Relaxed structures: P63/mcm Y5Si3(0001) on P63/mmc V2AlC(0001)

1 cell of Y5Si3(0001) on 9 of V2AlC(0001), with [2-1-10] along [11-20]; the film is strained by +2.4% and +2.4% in the plane and −1.5% along its normal. The learned potential PET-MAD placed the film on the substrate, for up to three pairs of terminations. DFT then relaxed up to 6 Å on each side of the interface, with the rest of the substrate held and the rest of the film rigid, and the same atoms of each slab alone.

The interface (18 Al, 18 C, 12 Si, 36 V and 20 Y atoms), relaxed in r2SCAN+rVV10:
104
Lattice="8.6392 0 0 -4.3196 7.4818 0 0 0 38.4" pbc="T T F"
Al 0.001 1.667 7.293
Al 2.881 1.667 7.293
Al 5.761 1.667 7.293
Al -1.438 4.161 7.293
Al 1.441 4.161 7.293
Al 4.321 4.161 7.293
Al -2.878 6.655 7.293
Al 0.001 6.655 7.293
Al 2.881 6.655 7.293
V 1.441 0.833 9.497
V 4.32 0.833 9.497
V 7.2 0.833 9.497
V 0.001 3.327 9.497
V 2.88 3.327 9.497
V 5.76 3.327 9.497
V -1.439 5.821 9.497
V 1.441 5.821 9.497
V 4.32 5.821 9.497
C 0 0.004 10.621
C 2.88 0.004 10.621
C 5.76 0.004 10.621
C -1.44 2.497 10.621
C 1.44 2.497 10.621
C 4.32 2.497 10.621
C -2.88 4.991 10.621
C 0 4.991 10.621
C 2.88 4.991 10.621
V 0 1.665 11.753
V 2.88 1.665 11.753
V 5.76 1.665 11.753
V -1.44 4.159 11.753
V 1.44 4.159 11.753
V 4.32 4.159 11.753
V -2.879 6.653 11.753
V 0 6.653 11.753
V 2.88 6.653 11.753
Al 1.44 0.831 13.901
Al 4.32 0.831 13.901
Al 7.199 0.831 13.901
Al 0 3.325 13.901
Al 2.88 3.325 13.901
Al 5.76 3.325 13.901
Al -1.44 5.819 13.901
Al 1.44 5.819 13.901
Al 4.32 5.819 13.901
V 5.748 1.662 16.045
V 1.431 4.165 16.042
V -2.881 6.655 16.042
V -0.006 1.665 16.061
V 2.87 1.663 16.062
V -1.443 4.151 16.063
V 4.315 4.163 16.055
V -0.003 6.655 16.062
V 2.884 6.665 16.065
C 0.028 0.006 17.192
C 2.877 0.01 17.195
C 5.767 0 17.194
C 1.418 2.517 17.183
C 4.286 2.486 17.191
C 7.192 2.465 17.186
C -2.857 4.968 17.186
C -0.008 4.982 17.191
C 2.88 5.022 17.185
V 4.354 0.814 18.308
V 7.218 0.806 18.314
V 1.457 0.857 18.31
V 5.743 3.238 18.266
V -0.025 3.322 18.314
V 2.817 3.393 18.257
V -1.441 5.848 18.301
V 1.417 5.803 18.298
V 4.414 5.829 18.281
Si 5.872 1.409 20.294
Si 1.138 4.221 20.288
Si -2.715 6.883 20.281
Y 3.293 2.342 20.806
Y -2.223 4.204 20.819
Y 3.203 6.03 20.818
Y 0.013 1.689 21.326
Y -0.026 6.676 21.417
Si 2.634 1.24 23.474
Y 5.415 2.27 23.521
Si -0.94 4.181 23.487
Y 2.127 4.167 23.523
Y -3.233 6.072 23.526
Si 2.612 7.087 23.508
Y -0.006 1.673 24.958
Y -0.006 6.662 24.959
Y 3.247 2.32 26.495
Y -2.191 4.167 26.493
Y 3.248 6.014 26.496
Si 5.988 1.272 26.553
Si 0.972 4.168 26.551
Si -2.652 7.062 26.554
Y -0.002 1.672 28.088
Y -0.006 6.658 28.087
Y 5.385 2.313 29.476
Y 2.171 4.168 29.483
Y -3.254 6.024 29.481
Si 2.585 1.171 29.766
Si -0.866 4.165 29.772
Si 2.585 7.161 29.769
Y -0.01 1.67 31.162
Y -0.008 6.671 31.162

The strained slab of P63/mcm Y5Si3(0001) alone (12 Si and 20 Y atoms), relaxed in r2SCAN+rVV10:
32
Lattice="8.6392 0 0 -4.3196 7.4818 0 0 0 24" pbc="T T F"
Y 3.196 2.18 6.614
Y -2.011 4.163 6.625
Y 3.197 6.144 6.625
Si 5.954 1.361 6.666
Si 1.108 4.159 6.666
Si -2.68 6.967 6.691
Y 0.015 1.671 7.822
Y 0.026 6.653 7.823
Si 2.648 1.231 9.577
Y 5.408 2.306 9.578
Si -0.917 4.166 9.594
Y 2.198 4.159 9.578
Y -3.226 6.02 9.598
Si 2.653 7.093 9.593
Y 0.019 1.666 11.145
Y 0.019 6.655 11.146
Si 6.013 1.266 12.74
Y 3.272 2.313 12.682
Y -2.166 4.16 12.68
Si 0.997 4.161 12.738
Y 3.273 6.007 12.682
Si -2.626 7.056 12.74
Y 0.023 1.665 14.275
Y 0.02 6.651 14.274
Y 5.41 2.306 15.663
Y 2.197 4.161 15.67
Y -3.229 6.017 15.668
Si 2.61 1.164 15.953
Si -0.841 4.159 15.959
Si 2.61 7.154 15.956
Y 0.015 1.663 17.349
Y 0.017 6.664 17.349

The interface (18 Al, 18 C, 12 Si, 36 V and 20 Y atoms), relaxed in r2SCAN+rVV10:
104
Lattice="8.6392 0 0 -4.3196 7.4818 0 0 0 38.4" pbc="T T F"
Al 0.001 1.667 7.011
Al 2.881 1.667 7.011
Al 5.761 1.667 7.011
Al -1.438 4.161 7.011
Al 1.441 4.161 7.011
Al 4.321 4.161 7.011
Al -2.878 6.655 7.011
Al 0.001 6.655 7.011
Al 2.881 6.655 7.011
V 1.441 0.833 9.215
V 4.32 0.833 9.215
V 7.2 0.833 9.215
V 0.001 3.327 9.215
V 2.88 3.327 9.215
V 5.76 3.327 9.215
V -1.439 5.821 9.215
V 1.441 5.821 9.215
V 4.32 5.821 9.215
C 0 0.004 10.338
C 2.88 0.004 10.338
C 5.76 0.004 10.338
C -1.44 2.497 10.338
C 1.44 2.497 10.338
C 4.32 2.497 10.338
C -2.88 4.991 10.338
C 0 4.991 10.338
C 2.88 4.991 10.338
V 0 1.665 11.47
V 2.88 1.665 11.47
V 5.76 1.665 11.47
V -1.44 4.159 11.47
V 1.44 4.159 11.47
V 4.32 4.159 11.47
V -2.879 6.653 11.47
V 0 6.653 11.47
V 2.88 6.653 11.47
Al 1.44 0.831 13.619
Al 4.32 0.831 13.619
Al 7.199 0.831 13.619
Al 0 3.325 13.619
Al 2.88 3.325 13.619
Al 5.76 3.325 13.619
Al -1.44 5.819 13.619
Al 1.44 5.819 13.619
Al 4.32 5.819 13.619
V -0.02 1.668 15.782
V 2.899 1.678 15.764
V 5.757 1.665 15.816
V -1.45 4.13 15.765
V 4.323 4.149 15.781
V 1.434 4.158 15.757
V -2.885 6.655 15.759
V 0.005 6.661 15.787
V 2.849 6.668 15.765
C 2.878 0.018 16.89
C 1.452 2.514 16.876
C -2.865 4.984 16.887
C 0.008 4.968 16.878
C 2.854 4.997 16.872
C 4.305 7.47 16.886
C -1.419 2.472 16.96
C 4.325 2.525 16.953
C 1.408 7.472 16.961
V 1.443 0.873 17.956
V 0.028 3.322 18.031
V 2.873 3.356 18.024
V -1.406 5.795 17.956
V 1.432 5.787 18.032
V 4.286 5.793 17.959
V 7.195 0.741 18.058
V 4.257 0.892 18.051
V 5.847 3.358 18.065
Si 2.534 1.831 20.031
Y -2.881 6.671 20.047
Si -1.149 4.37 20.059
Si 2.915 6.267 20.055
Y -0.754 1.636 20.811
Y 4.7 3.487 20.802
Y 0.349 7.263 20.79
Y 1.434 4.138 21.698
Y -2.886 6.501 22.608
Si 0.475 1.63 23.707
Si 4.009 4.442 23.744
Si -0.175 6.134 23.73
Y 3.596 1.573 23.814
Y 2.512 7.21 23.826
Y -1.81 3.431 23.866
Y 1.434 4.076 25.341
Y -2.886 6.569 25.341
Si 2.417 1.54 26.917
Y -0.744 1.583 26.869
Y 4.683 3.433 26.871
Si -1.25 4.494 26.917
Si 3.144 6.193 26.918
Y 0.366 7.208 26.871
Y 1.436 4.074 28.355
Y -2.887 6.568 28.638
Y 3.565 1.521 29.81
Y -1.843 3.51 29.806
Y 2.584 7.199 29.806
Si 0.462 1.727 29.97
Si 3.954 4.401 29.968
Si -0.109 6.088 29.967
Y 1.436 4.079 31.382

The strained slab of P63/mcm Y5Si3(0001) alone (12 Si and 20 Y atoms), relaxed in r2SCAN+rVV10:
32
Lattice="8.6392 0 0 -4.3196 7.4818 0 0 0 25.6" pbc="T T F"
Y -2.886 6.58 6.672
Si 2.411 1.441 8.123
Si -1.355 4.554 8.095
Si 3.234 6.249 8.111
Y -0.657 1.639 8.311
Y 4.588 3.49 8.302
Y 0.364 7.111 8.325
Y 1.437 4.079 9.516
Y -2.889 6.571 9.765
Si 0.479 1.615 11.208
Si 4.042 4.481 11.217
Si -0.205 6.153 11.22
Y 3.603 1.584 11.27
Y -1.813 3.454 11.265
Y 2.52 7.211 11.268
Y 1.435 4.078 12.805
Y -2.884 6.571 12.805
Y -0.743 1.585 14.333
Y 4.684 3.435 14.335
Y 0.367 7.21 14.335
Si 2.418 1.542 14.381
Si -1.248 4.496 14.381
Si 3.145 6.195 14.382
Y 1.438 4.075 15.819
Y -2.886 6.57 16.102
Y 3.567 1.523 17.274
Y -1.841 3.512 17.27
Y 2.586 7.201 17.27
Si 0.464 1.728 17.434
Si 3.955 4.403 17.432
Si -0.108 6.089 17.431
Y 1.438 4.081 18.846

The interface (18 Al, 18 C, 12 Si, 36 V and 20 Y atoms), relaxed in r2SCAN+rVV10:
104
Lattice="8.6392 0 0 -4.3196 7.4818 0 0 0 38.4" pbc="T T F"
Al 0.001 1.667 7.41
Al 2.881 1.667 7.41
Al 5.761 1.667 7.41
Al -1.438 4.161 7.41
Al 1.441 4.161 7.41
Al 4.321 4.161 7.41
Al -2.878 6.655 7.41
Al 0.001 6.655 7.41
Al 2.881 6.655 7.41
V 1.441 0.833 9.614
V 4.32 0.833 9.614
V 7.2 0.833 9.614
V 0.001 3.327 9.614
V 2.88 3.327 9.614
V 5.76 3.327 9.614
V -1.439 5.821 9.614
V 1.441 5.821 9.614
V 4.32 5.821 9.614
C 0 0.004 10.738
C 2.88 0.004 10.738
C 5.76 0.004 10.738
C -1.44 2.497 10.738
C 1.44 2.497 10.738
C 4.32 2.497 10.738
C -2.88 4.991 10.738
C 0 4.991 10.738
C 2.88 4.991 10.738
V 0 1.665 11.87
V 2.88 1.665 11.87
V 5.76 1.665 11.87
V -1.44 4.159 11.87
V 1.44 4.159 11.87
V 4.32 4.159 11.87
V -2.879 6.653 11.87
V 0 6.653 11.87
V 2.88 6.653 11.87
Al 1.44 0.831 14.018
Al 4.32 0.831 14.018
Al 7.199 0.831 14.018
Al 0 3.325 14.018
Al 2.88 3.325 14.018
Al 5.76 3.325 14.018
Al -1.44 5.819 14.018
Al 1.44 5.819 14.018
Al 4.32 5.819 14.018
V 2.894 1.653 16.146
V 1.416 4.148 16.142
V 4.317 4.181 16.143
V 5.774 1.643 16.207
V -0.032 1.667 16.203
V -1.429 4.121 16.182
V -2.926 6.666 16.182
V 0.024 6.684 16.179
V 2.885 6.678 16.208
C 2.892 0.037 17.275
C 1.394 2.485 17.274
C 4.346 2.466 17.27
C 0.031 4.955 17.275
C 2.89 5.031 17.268
C 5.722 4.986 17.271
C 5.755 0.007 17.388
C 8.635 -0.001 17.387
C -1.437 2.495 17.389
V 2.879 3.327 18.198
V -1.421 5.818 18.215
V 1.479 0.848 18.381
V 5.721 3.346 18.378
V 1.441 5.781 18.383
V 7.204 0.831 18.48
V 4.324 5.793 18.546
V 4.313 0.837 18.563
V 0.02 3.316 18.559
Y 2.924 3.317 20.473
Y -1.527 5.812 20.46
Y 0.646 0.841 21.595
Y 6.137 2.644 21.596
Y 1.807 6.484 21.561
Si 3.755 0.818 21.8
Si 0.265 3.798 21.771
Si 4.57 5.345 21.859
Y -1.435 5.823 23.45
Y 2.844 3.314 23.455
Y 5.068 0.828 24.936
Y -0.4 2.667 24.941
Y 3.918 6.477 24.927
Si 1.938 0.819 24.978
Si 5.479 3.767 24.965
Si 1.172 5.378 24.98
Y 2.859 3.319 26.554
Y -1.46 5.812 26.554
Y 0.711 0.824 28.092
Si 3.843 0.824 28.11
Y 6.095 2.704 28.09
Si 0.211 3.715 28.115
Si 4.532 5.416 28.114
Y 1.776 6.428 28.091
Y 2.86 3.315 29.833
Y -1.464 5.811 29.833
Si 1.736 0.822 31
Y 4.849 0.821 31.041
Y -0.297 2.844 31.044
Si 5.578 3.591 30.999
Si 1.258 5.531 30.994
Y 4.021 6.292 31.046

The strained slab of P63/mcm Y5Si3(0001) alone (12 Si and 20 Y atoms), relaxed in r2SCAN+rVV10:
32
Lattice="8.6392 0 0 -4.3196 7.4818 0 0 0 24" pbc="T T F"
Y 2.891 3.289 6.584
Y -1.489 5.817 6.584
Si 3.777 0.824 7.975
Si 0.256 3.783 7.96
Si 4.573 5.352 7.974
Y 0.757 0.838 8.334
Y 6.094 2.744 8.334
Y 1.762 6.391 8.36
Y 2.879 3.328 9.682
Y -1.449 5.827 9.682
Si 1.914 0.833 11.246
Si 5.511 3.743 11.246
Y 5.049 0.833 11.338
Y -0.375 2.689 11.324
Si 1.199 5.416 11.259
Y 3.944 6.46 11.337
Y 2.868 3.322 12.855
Y -1.451 5.814 12.855
Y 0.72 0.827 14.393
Si 3.852 0.826 14.411
Y 6.104 2.706 14.391
Si 0.22 3.717 14.416
Si 4.541 5.419 14.415
Y 1.785 6.431 14.392
Y 2.869 3.318 16.134
Y -1.455 5.814 16.134
Si 1.745 0.825 17.301
Y 4.858 0.824 17.342
Y -0.288 2.846 17.345
Si 5.587 3.594 17.299
Si 1.267 5.534 17.295
Y 4.03 6.295 17.347
